Relaxed structures from a DFT study of SnCl4 adsorbed on bare anatase TiO2(101)

They can include metastable forms and reference structures, such as a clean host or a free molecule. Learned potentials proposed many of the starting structures, and made any amorphous part.

A slab (Cl4O96SnTi48), relaxed in r2SCAN+rVV10 with the first 36 atoms held:
149
Lattice="11.3252 0 0 0 10.2475 0 0 0 34" pbc="T T F"
O 3.773 1.525 5
O 7.548 1.525 5
O 11.323 1.525 5
O 1.885 6.649 5
O 5.661 6.649 5
O 9.436 6.649 5
O 1.886 3.627 5.66
O 5.661 3.627 5.66
O 9.436 3.627 5.66
O 3.773 8.751 5.66
O 7.548 8.751 5.66
O 11.323 8.751 5.66
Ti 3.774 3.12 5.878
Ti 7.549 3.12 5.878
Ti 11.324 3.12 5.878
Ti 1.886 8.243 5.878
Ti 5.661 8.243 5.878
Ti 9.436 8.243 5.878
Ti 3.773 0.345 6.408
Ti 7.548 0.345 6.408
Ti 11.323 0.345 6.408
O 3.773 5.083 6.402
O 7.548 5.083 6.402
O 11.323 5.083 6.402
Ti 1.885 5.469 6.408
Ti 5.66 5.469 6.408
Ti 9.435 5.469 6.408
O 1.886 10.207 6.402
O 5.661 10.207 6.402
O 9.436 10.207 6.402
O 3.773 2.171 7.378
O 7.549 2.171 7.378
O 11.324 2.171 7.378
O 1.886 7.295 7.378
O 5.661 7.295 7.378
O 9.436 7.295 7.378
O 5.659 5.042 8.45
O 9.437 5.041 8.45
O 7.547 10.164 8.45
O 1.885 5.039 8.457
O -0.001 10.165 8.452
O 3.774 10.162 8.46
Ti 3.774 1.659 9.319
Ti 7.548 1.671 9.32
Ti 11.321 1.67 9.32
Ti 1.888 6.791 9.311
Ti 5.66 6.796 9.319
Ti 9.436 6.796 9.319
O 1.886 2.068 9.372
O 5.66 2.069 9.371
O 9.436 2.071 9.369
O 0.002 7.194 9.371
O 3.772 7.194 9.374
O 7.548 7.196 9.368
O -0.001 3.564 9.946
O 3.772 3.565 9.94
O 7.547 3.566 9.944
O 1.887 8.687 9.946
O 5.659 8.689 9.948
O 9.437 8.69 9.945
Ti 1.889 3.937 10.003
Ti 5.658 3.949 9.99
Ti 9.436 3.953 9.991
Ti 0.001 9.074 9.994
Ti 3.772 9.07 10.016
Ti 7.548 9.075 9.992
O 0.002 0.614 10.845
O 7.55 0.611 10.84
O 1.892 5.732 10.847
O 5.66 5.738 10.842
O 9.437 5.737 10.839
O 3.767 0.611 10.852
O 1.89 3.523 11.981
O 5.644 3.536 11.952
O 9.443 3.539 11.958
O 0.006 8.66 11.959
O 3.771 8.651 11.984
O 7.544 8.659 11.96
Ti 3.777 0.182 12.817
Ti 7.548 0.198 12.809
Ti 11.316 0.2 12.81
Ti 1.891 5.328 12.774
Ti 5.663 5.329 12.803
Ti 9.437 5.326 12.807
O 1.886 0.588 12.877
O 5.657 0.584 12.856
O 9.437 0.584 12.86
O 0.004 5.713 12.851
O 3.772 5.707 12.874
O 7.55 5.713 12.853
O 7.55 2.084 13.402
O 9.437 7.207 13.422
O 3.771 2.07 13.476
O 11.32 2.073 13.454
Ti 1.886 2.449 13.528
Ti 5.66 2.477 13.477
Ti 9.432 2.485 13.486
O 1.888 7.195 13.46
O 5.662 7.198 13.453
Ti 0.001 7.599 13.483
Ti 3.774 7.59 13.548
Ti 7.551 7.606 13.491
O 1.878 4.249 14.347
O 5.68 4.239 14.332
O 9.446 4.245 14.346
O 0.002 9.361 14.345
O 7.547 9.366 14.346
O 3.773 9.363 14.361
O 5.722 2.006 15.415
O 9.39 2.006 15.43
O 7.572 7.124 15.436
O 11.282 7.129 15.427
O 1.848 2.03 15.51
O 3.787 7.132 15.492
Ti 1.912 3.926 16.266
O 3.787 4.284 16.302
Ti 9.443 3.83 16.395
Ti 5.663 3.858 16.357
O 0.005 4.218 16.395
O 7.556 4.223 16.383
Ti 3.806 8.948 16.393
Ti 7.544 8.946 16.401
Ti 11.293 8.966 16.373
O 5.672 9.341 16.38
O 9.428 9.344 16.38
O 1.886 9.394 16.392
Ti 5.67 1.074 16.923
Ti 9.413 1.062 16.934
Ti 7.559 6.176 16.941
Ti 11.306 6.193 16.938
Ti 1.88 0.971 17.004
O 3.802 0.579 17.077
O 11.297 0.578 17.084
O 1.867 5.71 17.067
O 5.686 5.691 17.13
Ti 3.789 6.186 17.069
O 7.544 0.545 17.174
O 9.439 5.667 17.172
O 5.591 2.684 17.776
O 9.444 2.659 17.804
O 2.07 2.793 17.836
O 0.001 7.803 17.789
O 3.784 7.837 17.839
O 7.551 7.782 17.808
Cl 1.872 0.484 19.496
Cl 3.661 5.092 19.481
Sn 2.643 2.87 19.759
Cl 4.479 2.113 20.943
Cl 0.815 3.589 20.965
